Relaxed structures from a DFT study of AlH(CH3)2 adsorbed on Al/Ni-terminated NiAl(110) precovered with 12.8 Al per nm²

They can include metastable forms and reference structures, such as a clean host or a free molecule. Learned potentials proposed many of the starting structures, and made any amorphous part.

A slab (Al45C2H7Ni32), relaxed in rev-vdW-DF2 with the first 32 atoms held:
86
Lattice="9.9787 0 0 -3.3262 9.408 0 0 0 25" pbc="T T F"
Ni 0 0 6
Al 2.495 0 6
Ni 4.989 0 6
Al 7.484 0 6
Al -0.832 2.352 6
Ni 1.663 2.352 6
Al 4.158 2.352 6
Ni 6.652 2.352 6
Ni -1.663 4.704 6
Al 0.832 4.704 6
Ni 3.326 4.704 6
Al 5.821 4.704 6
Al -2.495 7.056 6
Ni 0 7.056 6
Al 2.495 7.056 6
Ni 4.989 7.056 6
Al 0.832 1.176 8.037
Ni 3.326 1.176 8.037
Al 5.821 1.176 8.037
Ni 8.316 1.176 8.037
Ni 0 3.528 8.037
Al 2.495 3.528 8.037
Ni 4.989 3.528 8.037
Al 7.484 3.528 8.037
Al -0.832 5.88 8.037
Ni 1.663 5.88 8.037
Al 4.158 5.88 8.037
Ni 6.653 5.88 8.037
Ni -1.663 8.232 8.037
Al 0.832 8.232 8.037
Ni 3.326 8.232 8.037
Al 5.821 8.232 8.037
Al 7.492 0.003 10.039
Al 9.144 2.347 10.039
Al 4.152 2.357 10.033
Ni 6.655 2.35 10.041
Al 5.81 4.698 10.03
Ni 0.001 0.007 10.089
Ni 1.652 2.355 10.091
Ni -1.664 4.71 10.062
Al 0.836 4.719 10.076
Ni 3.325 4.704 10.082
Al 2.487 7.049 10.074
Al -2.485 7.073 10.08
Ni -0.004 7.061 10.084
Ni 4.991 7.059 10.08
Al -0.841 9.399 10.082
Ni 1.658 9.405 10.06
Ni 8.346 1.154 12.049
Ni 4.946 3.544 12.026
Ni 6.615 5.823 12.034
Al 0.859 1.176 12.146
Ni 3.367 1.223 12.065
Al 5.84 1.202 12.077
Ni -0.038 3.5 12.064
Al 2.465 3.541 12.136
Al 7.462 3.5 12.087
Al -0.853 5.86 12.118
Ni 1.659 5.904 12.137
Al 4.144 5.901 12.14
Al 5.832 8.206 12.133
Al 0.844 8.262 12.121
Ni 3.347 8.283 12.058
Ni -1.647 8.228 12.184
Al 7.41 0.026 14.127
Al 4.236 2.321 14.124
Al 9.086 2.42 14.1
Al 0.704 4.563 14.138
Al 5.897 4.62 14.104
Al 7.332 6.832 14.14
Al 2.633 0.216 14.176
Al 2.594 7.237 14.15
Al -0.039 7.089 14.577
Al -3.254 9.331 14.629
Al 3.261 4.761 14.674
Al 6.666 2.315 15.252
Al 8.855 2.991 16.815
H 7.113 2.484 16.893
H -1.81 5.507 16.954
H 9.447 0.547 17.524
H 0.924 1.573 17.514
C -1.162 4.827 17.527
H -0.152 5.266 17.557
C -0.151 1.554 17.758
H -1.54 4.793 18.564
H -0.248 1.699 18.847

A slab (Al45C2H7Ni32), relaxed in rev-vdW-DF2 with the first 32 atoms held:
86
Lattice="9.9787 0 0 -3.3262 9.408 0 0 0 25" pbc="T T F"
Ni 0 0 6
Al 2.495 0 6
Ni 4.989 0 6
Al 7.484 0 6
Al -0.832 2.352 6
Ni 1.663 2.352 6
Al 4.158 2.352 6
Ni 6.652 2.352 6
Ni -1.663 4.704 6
Al 0.832 4.704 6
Ni 3.326 4.704 6
Al 5.821 4.704 6
Al -2.495 7.056 6
Ni 0 7.056 6
Al 2.495 7.056 6
Ni 4.989 7.056 6
Al 0.832 1.176 8.037
Ni 3.326 1.176 8.037
Al 5.821 1.176 8.037
Ni 8.316 1.176 8.037
Ni 0 3.528 8.037
Al 2.495 3.528 8.037
Ni 4.989 3.528 8.037
Al 7.484 3.528 8.037
Al -0.832 5.88 8.037
Ni 1.663 5.88 8.037
Al 4.158 5.88 8.037
Ni 6.653 5.88 8.037
Ni -1.663 8.232 8.037
Al 0.832 8.232 8.037
Ni 3.326 8.232 8.037
Al 5.821 8.232 8.037
Al 7.484 7.052 10.024
Al -0.83 9.407 10.025
Ni 4.988 0.001 10.079
Al 7.486 0.005 10.065
Ni 1.667 2.349 10.079
Ni 6.667 2.344 10.092
Al 9.144 2.343 10.062
Al 4.171 2.367 10.073
Ni -1.657 4.699 10.071
Al 0.84 4.705 10.062
Ni 3.318 4.713 10.091
Al 5.817 4.695 10.071
Al 2.494 7.049 10.06
Ni 0 7.058 10.057
Ni 4.987 7.058 10.073
Ni -3.32 9.403 10.063
Ni 3.303 1.139 12.049
Ni 6.689 5.927 12.049
Ni -1.664 8.222 11.996
Al 0.801 1.163 12.11
Al 5.795 1.159 12.13
Ni 8.264 1.206 12.106
Ni 0.001 3.522 12.081
Al 2.494 3.497 12.133
Ni 5.01 3.545 12.121
Al 7.498 3.561 12.135
Ni 1.715 5.842 12.095
Al -0.803 5.888 12.101
Al 4.19 5.896 12.136
Al 0.831 8.196 12.109
Ni 3.324 8.224 12.086
Al 5.822 8.257 12.107
Al 2.5 0.002 14.009
Al 4.064 2.211 14.117
Al 0.684 4.702 14.147
Al 5.939 4.867 14.146
Al 7.481 7.037 14.081
Al -0.659 2.345 14.168
Al 2.428 7.196 14.166
Al 4.19 9.258 14.16
Al 6.656 2.356 14.6
Al 3.335 4.697 14.608
Al -0.045 7.088 15.168
Al -3.295 9.374 15.159
Al -0.896 9.252 16.626
H -2.648 9.236 16.814
H -0.348 6.273 17.195
C -0.317 7.363 17.393
H 2.777 2.172 17.643
H 4.269 1.216 17.773
C 3.172 1.169 17.869
H 0.63 7.564 17.917
H -1.148 7.471 18.119
H 2.93 0.933 18.917

A slab (Al45C2H7Ni32), relaxed in rev-vdW-DF2 with the first 32 atoms held:
86
Lattice="9.9787 0 0 -3.3262 9.408 0 0 0 25" pbc="T T F"
Ni 0 0 6
Al 2.495 0 6
Ni 4.989 0 6
Al 7.484 0 6
Al -0.832 2.352 6
Ni 1.663 2.352 6
Al 4.158 2.352 6
Ni 6.652 2.352 6
Ni -1.663 4.704 6
Al 0.832 4.704 6
Ni 3.326 4.704 6
Al 5.821 4.704 6
Al -2.495 7.056 6
Ni 0 7.056 6
Al 2.495 7.056 6
Ni 4.989 7.056 6
Al 0.832 1.176 8.037
Ni 3.326 1.176 8.037
Al 5.821 1.176 8.037
Ni 8.316 1.176 8.037
Ni 0 3.528 8.037
Al 2.495 3.528 8.037
Ni 4.989 3.528 8.037
Al 7.484 3.528 8.037
Al -0.832 5.88 8.037
Ni 1.663 5.88 8.037
Al 4.158 5.88 8.037
Ni 6.653 5.88 8.037
Ni -1.663 8.232 8.037
Al 0.832 8.232 8.037
Ni 3.326 8.232 8.037
Al 5.821 8.232 8.037
Al 7.486 0.013 10.03
Al 9.14 2.356 10.033
Al -2.491 7.06 10.039
Ni -3.324 9.407 10.041
Al -0.832 9.399 10.039
Ni 1.664 2.358 10.06
Al 4.162 2.362 10.075
Ni 6.652 2.353 10.082
Al 0.837 4.715 10.082
Ni 3.321 4.706 10.084
Al 5.808 4.695 10.077
Ni 8.309 4.714 10.091
Al 2.482 7.041 10.08
Ni -0.006 7.052 10.089
Ni 4.984 7.054 10.062
Ni 1.661 9.406 10.08
Ni 8.286 1.212 12.027
Ni -1.632 8.211 12.048
Ni 3.367 8.286 12.034
Al 0.814 1.15 12.077
Ni 3.285 1.139 12.059
Al 5.797 1.181 12.14
Ni -0.031 3.474 12.064
Al 2.471 3.506 12.121
Ni 4.965 3.524 12.137
Al 7.462 3.552 12.136
Al -0.822 5.854 12.146
Al 4.17 5.907 12.118
Ni 6.667 5.925 12.064
Al 0.86 8.23 12.133
Al 5.84 8.262 12.087
Ni 1.673 5.866 12.183
Al 2.445 0.06 14.127
Al -0.776 2.288 14.124
Al 5.913 4.871 14.139
Al 7.4 7.091 14.1
Al 2.655 7.273 14.139
Al 4.263 9.364 14.104
Al 4.02 2.196 14.151
Al 0.674 4.501 14.176
Al 3.284 4.729 14.576
Al 0.097 7.013 14.63
Al 6.578 2.395 14.674
Al -3.287 9.406 15.252
Al 6.779 7.115 16.814
H 6.682 8.928 16.894
H 4.177 6.931 16.952
H -1.184 5.648 17.503
C 5.033 6.546 17.526
H -0.699 7.361 17.539
H 4.952 5.447 17.557
C -1.525 6.665 17.758
H 4.94 6.914 18.562
H -1.698 6.693 18.847

A slab (Al45C2H7Ni32), relaxed in rev-vdW-DF2 with the first 32 atoms held:
86
Lattice="9.9787 0 0 -3.3262 9.408 0 0 0 25" pbc="T T F"
Ni 0 0 6
Al 2.495 0 6
Ni 4.989 0 6
Al 7.484 0 6
Al -0.832 2.352 6
Ni 1.663 2.352 6
Al 4.158 2.352 6
Ni 6.652 2.352 6
Ni -1.663 4.704 6
Al 0.832 4.704 6
Ni 3.326 4.704 6
Al 5.821 4.704 6
Al -2.495 7.056 6
Ni 0 7.056 6
Al 2.495 7.056 6
Ni 4.989 7.056 6
Al 0.832 1.176 8.037
Ni 3.326 1.176 8.037
Al 5.821 1.176 8.037
Ni 8.316 1.176 8.037
Ni 0 3.528 8.037
Al 2.495 3.528 8.037
Ni 4.989 3.528 8.037
Al 7.484 3.528 8.037
Al -0.832 5.88 8.037
Ni 1.663 5.88 8.037
Al 4.158 5.88 8.037
Ni 6.653 5.88 8.037
Ni -1.663 8.232 8.037
Al 0.832 8.232 8.037
Ni 3.326 8.232 8.037
Al 5.821 8.232 8.037
Al 7.484 0.009 10.038
Ni 9.976 0.001 10.04
Al 9.144 2.348 10.038
Al -2.488 7.052 10.033
Al -0.834 9.395 10.03
Ni 4.991 0.002 10.08
Ni 1.669 2.354 10.062
Al 4.171 2.367 10.08
Ni 6.659 2.356 10.089
Ni -1.656 4.694 10.091
Al 0.845 4.713 10.076
Ni 3.332 4.702 10.084
Al 5.816 4.692 10.082
Al 2.491 7.046 10.075
Ni 0 7.055 10.082
Ni 4.988 7.05 10.06
Ni 3.286 1.121 12.034
Ni 8.285 1.196 12.047
Ni -1.633 8.196 12.026
Al 0.813 1.145 12.086
Al 5.793 1.178 12.133
Ni -0.014 3.483 12.062
Al 2.483 3.501 12.118
Al 7.475 3.554 12.146
Al -0.81 5.856 12.137
Ni 1.688 5.884 12.139
Al 4.182 5.902 12.121
Ni 6.684 5.934 12.065
Al 0.856 8.227 12.14
Ni 3.368 8.269 12.059
Al 5.839 8.258 12.077
Ni 4.98 3.543 12.184
Al 2.389 0.044 14.104
Al 3.998 2.134 14.14
Al -0.747 2.316 14.096
Al 0.741 4.535 14.14
Al 7.428 7.122 14.125
Al 4.209 9.348 14.127
Al 5.98 4.907 14.177
Al 2.633 7.212 14.151
Al 6.556 2.394 14.631
Al 3.37 4.679 14.574
Al 0.075 7.013 14.671
Al 9.939 0.004 15.258
Al -0.115 2.305 16.806
H -0.027 0.492 16.895
H 2.487 2.468 16.947
H 7.356 2.092 17.517
C 1.634 2.862 17.519
H 7.868 3.797 17.495
H 1.724 3.96 17.549
C 8.191 2.774 17.745
H 1.723 2.493 18.555
H 8.361 2.736 18.835

A slab (Al45C2H7Ni32), relaxed in rev-vdW-DF2 with the first 32 atoms held:
86
Lattice="9.9787 0 0 -3.3262 9.408 0 0 0 25" pbc="T T F"
Ni 0 0 6
Al 2.495 0 6
Ni 4.989 0 6
Al 7.484 0 6
Al -0.832 2.352 6
Ni 1.663 2.352 6
Al 4.158 2.352 6
Ni 6.652 2.352 6
Ni -1.663 4.704 6
Al 0.832 4.704 6
Ni 3.326 4.704 6
Al 5.821 4.704 6
Al -2.495 7.056 6
Ni 0 7.056 6
Al 2.495 7.056 6
Ni 4.989 7.056 6
Al 0.832 1.176 8.037
Ni 3.326 1.176 8.037
Al 5.821 1.176 8.037
Ni 8.316 1.176 8.037
Ni 0 3.528 8.037
Al 2.495 3.528 8.037
Ni 4.989 3.528 8.037
Al 7.484 3.528 8.037
Al -0.832 5.88 8.037
Ni 1.663 5.88 8.037
Al 4.158 5.88 8.037
Ni 6.653 5.88 8.037
Ni -1.663 8.232 8.037
Al 0.832 8.232 8.037
Ni 3.326 8.232 8.037
Al 5.821 8.232 8.037
Al 7.484 0.009 10.039
Ni 9.976 0.002 10.041
Al 9.143 2.348 10.039
Al -2.488 7.052 10.033
Al -0.834 9.396 10.03
Ni 4.991 0.002 10.08
Ni 1.668 2.354 10.062
Al 4.17 2.367 10.08
Ni 6.658 2.356 10.089
Ni -1.657 4.694 10.091
Al 0.844 4.713 10.076
Ni 3.332 4.702 10.083
Al 5.815 4.693 10.082
Al 2.49 7.046 10.074
Ni -0.001 7.056 10.082
Ni 4.988 7.051 10.06
Ni 3.284 1.123 12.034
Ni 8.284 1.198 12.05
Ni -1.634 8.197 12.026
Al 0.812 1.146 12.088
Al 5.792 1.178 12.132
Ni -0.014 3.484 12.064
Al 2.482 3.501 12.118
Al 7.474 3.554 12.146
Al -0.811 5.857 12.137
Ni 1.686 5.885 12.136
Al 4.181 5.902 12.121
Ni 6.683 5.934 12.065
Al 0.855 8.227 12.14
Ni 3.366 8.268 12.058
Al 5.838 8.258 12.078
Ni 4.979 3.542 12.183
Al 2.389 0.044 14.104
Al 3.997 2.135 14.14
Al -0.747 2.319 14.101
Al 0.741 4.539 14.139
Al 7.429 7.119 14.124
Al 2.631 7.21 14.15
Al 4.204 9.347 14.127
Al 5.978 4.907 14.176
Al 6.556 2.394 14.628
Al 3.369 4.678 14.578
Al 0.074 7.014 14.675
Al 9.937 0.001 15.248
Al -0.137 2.288 16.819
H -0.03 0.474 16.891
H 2.462 2.468 16.942
H 7.341 2.026 17.532
C 1.612 2.856 17.524
H 7.818 3.741 17.514
H 1.696 3.955 17.551
C 8.162 2.723 17.763
H 1.716 2.489 18.56
H 8.33 2.687 18.852
